Relaxed surfaces of Pd2SbTe3 (Cm)

Miller indices refer to the conventional cell with roughly a = 12.6 Å, b = 4.0 Å, c = 7.1 Å, beta = 125.4°. A slab's termination, or an adsorbate's site, needn't be the most stable one. Unless it was free, the lattice is the bulk crystal's, which may come from another functional.

A (111) slab (6 Pd, 3 Sb and 9 Te atoms), relaxed in RPBE with the first 6 atoms held:
18
Lattice="6.8717 0 0 -2.9224 7.8341 0 0 0 20.5603" pbc="T T F"
Te 1.531 2.625 10.085
Sb 0.106 6.55 10.063
Pd 3.91 1.345 10.229
Te 4.948 3.961 10.341
Pd 2.456 5.199 10.282
Te 3.284 7.798 10.497
Te 0.284 0.107 7.222
Te 3.56 1.342 7.443
Pd 1.16 2.624 7.396
Sb -1.147 3.992 7.428
Pd -0.36 6.589 7.39
Te 1.956 5.207 7.552
Sb 4.353 1.26 12.921
Te 2.903 5.202 13.018
Pd 5.236 3.868 13.142
Pd 3.792 7.746 13.125
Te 0.648 2.47 13.205
Te -0.695 6.491 13.319

A (111) slab (6 Pd, 3 Sb and 9 Te atoms), relaxed in RPBE with the first 11 atoms held:
18
Lattice="6.8717 0 0 -2.9224 7.8341 0 0 0 20.5603" pbc="T T F"
Te 0.284 0.107 5.972
Pd 1.16 2.624 6.146
Pd -0.36 6.589 6.14
Te 3.56 1.342 6.193
Sb -1.147 3.992 6.178
Te 1.956 5.207 6.302
Te 1.531 2.625 8.835
Sb 0.106 6.55 8.813
Pd 3.91 1.345 8.979
Pd 2.456 5.199 9.032
Te 4.948 3.961 9.091
Te 3.311 7.791 9.018
Sb 4.389 1.252 11.641
Te 2.908 5.239 11.742
Pd 3.808 7.754 11.743
Te 0.642 2.464 11.893
Pd 5.237 3.882 11.873
Te -0.682 6.505 12.015

A (111) slab (6 Pd, 3 Sb and 9 Te atoms), relaxed in RPBE with the first 10 atoms held:
18
Lattice="6.8717 0 0 -2.9224 7.8341 0 0 0 20.5603" pbc="T T F"
Te -0.695 6.491 5.991
Te 0.648 2.47 6.106
Pd 5.236 3.868 6.168
Pd 3.792 7.746 6.186
Te 2.903 5.202 6.292
Sb 4.353 1.26 6.389
Te 3.284 7.798 8.813
Te 4.948 3.961 8.969
Pd 2.456 5.199 9.029
Pd 3.91 1.345 9.082
Te 1.517 2.63 8.967
Sb 0.072 6.541 8.964
Te 1.879 5.205 11.701
Te 3.487 1.347 11.811
Pd 1.117 2.632 11.81
Sb -1.153 4.023 11.831
Pd -0.409 6.614 11.761
Te 0.25 0.131 11.96

A (111) slab with O added as an adsorbate (1 O, 6 Pd, 3 Sb and 9 Te atoms), relaxed in RPBE with the first 11 atoms held:
19
Lattice="6.8717 0 0 -2.9224 7.8341 0 0 0 20.5603" pbc="T T F"
Te 0.284 0.107 5.972
Pd 1.16 2.624 6.146
Pd -0.36 6.589 6.14
Te 3.56 1.342 6.193
Sb -1.147 3.992 6.178
Te 1.956 5.207 6.302
Te 1.531 2.625 8.835
Sb 0.106 6.55 8.813
Pd 3.91 1.345 8.979
Pd 2.456 5.199 9.032
Te 4.948 3.961 9.091
Te 3.347 7.781 8.935
Sb 4.559 1.345 11.586
Te 2.999 5.298 11.733
Pd 3.903 7.828 11.702
Te 0.765 2.523 11.912
Te -0.674 6.543 11.949
Pd 5.329 3.894 11.98
O 3.484 0.121 12.795

A (111) slab with O added as an adsorbate (1 O, 6 Pd, 3 Sb and 9 Te atoms), relaxed in RPBE with the first 11 atoms held:
19
Lattice="6.8717 0 0 -2.9224 7.8341 0 0 0 20.5603" pbc="T T F"
Te 0.284 0.107 5.972
Pd 1.16 2.624 6.146
Pd -0.36 6.589 6.14
Te 3.56 1.342 6.193
Sb -1.147 3.992 6.178
Te 1.956 5.207 6.302
Te 1.531 2.625 8.835
Sb 0.106 6.55 8.813
Pd 3.91 1.345 8.979
Pd 2.456 5.199 9.032
Te 4.948 3.961 9.091
Te 3.42 7.792 8.875
Sb 4.289 0.856 11.569
Pd 6.764 0.051 11.759
Te 0.623 2.597 11.846
Te 2.892 5.383 11.75
Pd 5.205 4.04 11.961
Te -0.729 6.541 12.108
O 3.991 2.454 12.61

A (111) slab with O added as an adsorbate (1 O, 6 Pd, 3 Sb and 9 Te atoms), relaxed in RPBE with the first 10 atoms held:
19
Lattice="6.8717 0 0 -2.9224 7.8341 0 0 0 20.5603" pbc="T T F"
Te -0.695 6.491 5.991
Te 0.648 2.47 6.106
Pd 5.236 3.868 6.168
Pd 3.792 7.746 6.186
Te 2.903 5.202 6.292
Sb 4.353 1.26 6.389
Te 3.284 7.798 8.813
Te 4.948 3.961 8.969
Pd 2.456 5.199 9.029
Pd 3.91 1.345 9.082
Te 1.507 2.611 8.937
Sb 0.076 6.535 8.987
Te 1.927 5.188 11.702
Te 3.525 1.172 11.785
Sb -1.157 3.478 11.783
Pd 1.269 2.599 11.865
Pd -0.395 6.556 11.974
Te 0.289 0.125 12.076
O -1.517 5.014 12.885

A (111) slab with OH added as an adsorbate (1 H, 1 O, 6 Pd, 3 Sb and 9 Te atoms), relaxed in RPBE with the first 10 atoms held:
20
Lattice="6.8717 0 0 -2.9224 7.8341 0 0 0 20.5603" pbc="T T F"
Te -0.695 6.491 5.991
Te 0.648 2.47 6.106
Pd 5.236 3.868 6.168
Pd 3.792 7.746 6.186
Te 2.903 5.202 6.292
Sb 4.353 1.26 6.389
Te 3.284 7.798 8.813
Te 4.948 3.961 8.969
Pd 2.456 5.199 9.029
Pd 3.91 1.345 9.082
Sb 0.083 6.537 8.947
Te 1.501 2.614 8.987
Te 2.062 5.252 11.73
Te 3.625 1.348 11.8
Pd 1.28 2.646 11.844
Pd -0.243 6.626 11.763
Te 0.405 0.132 11.976
Sb -0.941 4.077 11.989
O 5.279 4.169 13.906
H 5.253 3.27 14.283

A (111) slab with OH added as an adsorbate (1 H, 1 O, 6 Pd, 3 Sb and 9 Te atoms), relaxed in RPBE with the first 11 atoms held:
20
Lattice="6.8717 0 0 -2.9224 7.8341 0 0 0 20.5603" pbc="T T F"
Te 0.284 0.107 5.972
Pd 1.16 2.624 6.146
Pd -0.36 6.589 6.14
Te 3.56 1.342 6.193
Sb -1.147 3.992 6.178
Te 1.956 5.207 6.302
Te 1.531 2.625 8.835
Sb 0.106 6.55 8.813
Pd 3.91 1.345 8.979
Pd 2.456 5.199 9.032
Te 4.948 3.961 9.091
Te 3.349 7.791 8.944
Pd 6.845 0.003 11.707
Te 3.006 5.342 11.729
Sb 4.64 1.477 11.803
Te 0.762 2.565 11.898
Pd 5.356 4.022 11.867
Te -0.581 6.543 11.91
O 4.017 1.335 13.725
H 3.838 0.404 13.955
